Relaxed structures: P63/mmc Ti(10-11) on I-42d ZnSnAs2(110)

6 cells of Ti(10-11) on 2 of ZnSnAs2(110), with [01-1-1] along [1-11]; the film is strained by +4.5% and −0.2% in the plane and −2.4% along its normal. The learned potential PET-MAD placed the film on the substrate, for up to three pairs of terminations. DFT then relaxed up to 6 Å on each side of the interface, with the rest of the substrate held and the rest of the film rigid, and the same atoms of each slab alone.

The strained slab of P63/mmc Ti(10-11) alone (Ti72), relaxed in r2SCAN+rVV10:
72
Lattice="7.1687 0 0 2.3812 13.5144 0 0 0 24" pbc="T T F"
Ti 6.473 0.187 6.439
Ti 4.48 2.439 6.439
Ti 2.488 4.692 6.439
Ti 7.663 6.944 6.439
Ti 5.671 9.197 6.439
Ti 3.678 11.449 6.439
Ti 2.061 0.653 6.875
Ti 7.237 2.904 6.875
Ti 5.244 5.157 6.875
Ti 3.252 7.409 6.875
Ti 8.428 9.662 6.875
Ti 6.435 11.914 6.875
Ti 4.578 0.55 8.501
Ti 2.586 2.803 8.501
Ti 7.76 5.055 8.501
Ti 5.768 7.307 8.501
Ti 3.776 9.56 8.501
Ti 8.952 11.812 8.501
Ti 0.194 1.033 8.945
Ti 5.37 3.285 8.945
Ti 3.376 5.538 8.945
Ti 1.385 7.79 8.945
Ti 6.561 10.042 8.945
Ti 4.567 12.295 8.945
Ti 2.517 0.905 10.7
Ti 7.693 3.157 10.701
Ti 5.7 5.41 10.7
Ti 3.707 7.662 10.701
Ti 8.883 9.915 10.7
Ti 6.89 12.167 10.701
Ti 5.374 1.365 11.12
Ti 3.381 3.618 11.12
Ti 1.389 5.87 11.12
Ti 6.565 8.123 11.12
Ti 4.572 10.375 11.12
Ti 2.579 12.627 11.12
Ti 0.536 1.267 12.875
Ti 5.712 3.519 12.875
Ti 3.72 5.772 12.875
Ti 1.727 8.024 12.875
Ti 6.903 10.277 12.875
Ti 4.91 12.529 12.875
Ti 3.405 1.722 13.291
Ti 1.412 3.974 13.291
Ti 6.588 6.226 13.291
Ti 4.595 8.479 13.291
Ti 2.603 10.731 13.291
Ti 7.779 12.984 13.291
Ti 5.723 1.617 15.032
Ti 3.731 3.869 15.032
Ti 1.738 6.122 15.032
Ti 6.914 8.374 15.032
Ti 4.921 10.626 15.032
Ti 2.929 12.879 15.032
Ti 1.391 2.051 15.495
Ti 6.567 4.304 15.495
Ti 4.575 6.556 15.495
Ti 2.582 8.808 15.495
Ti 7.758 11.061 15.495
Ti 5.765 13.313 15.495
Ti 3.813 2.001 17.059
Ti 1.82 4.253 17.059
Ti 6.996 6.506 17.059
Ti 5.004 8.758 17.059
Ti 3.011 11.011 17.059
Ti 8.187 13.263 17.059
Ti 1.513 0.181 17.487
Ti 6.689 2.433 17.487
Ti 4.696 4.685 17.487
Ti 2.703 6.938 17.487
Ti 7.879 9.19 17.487
Ti 5.887 11.443 17.487
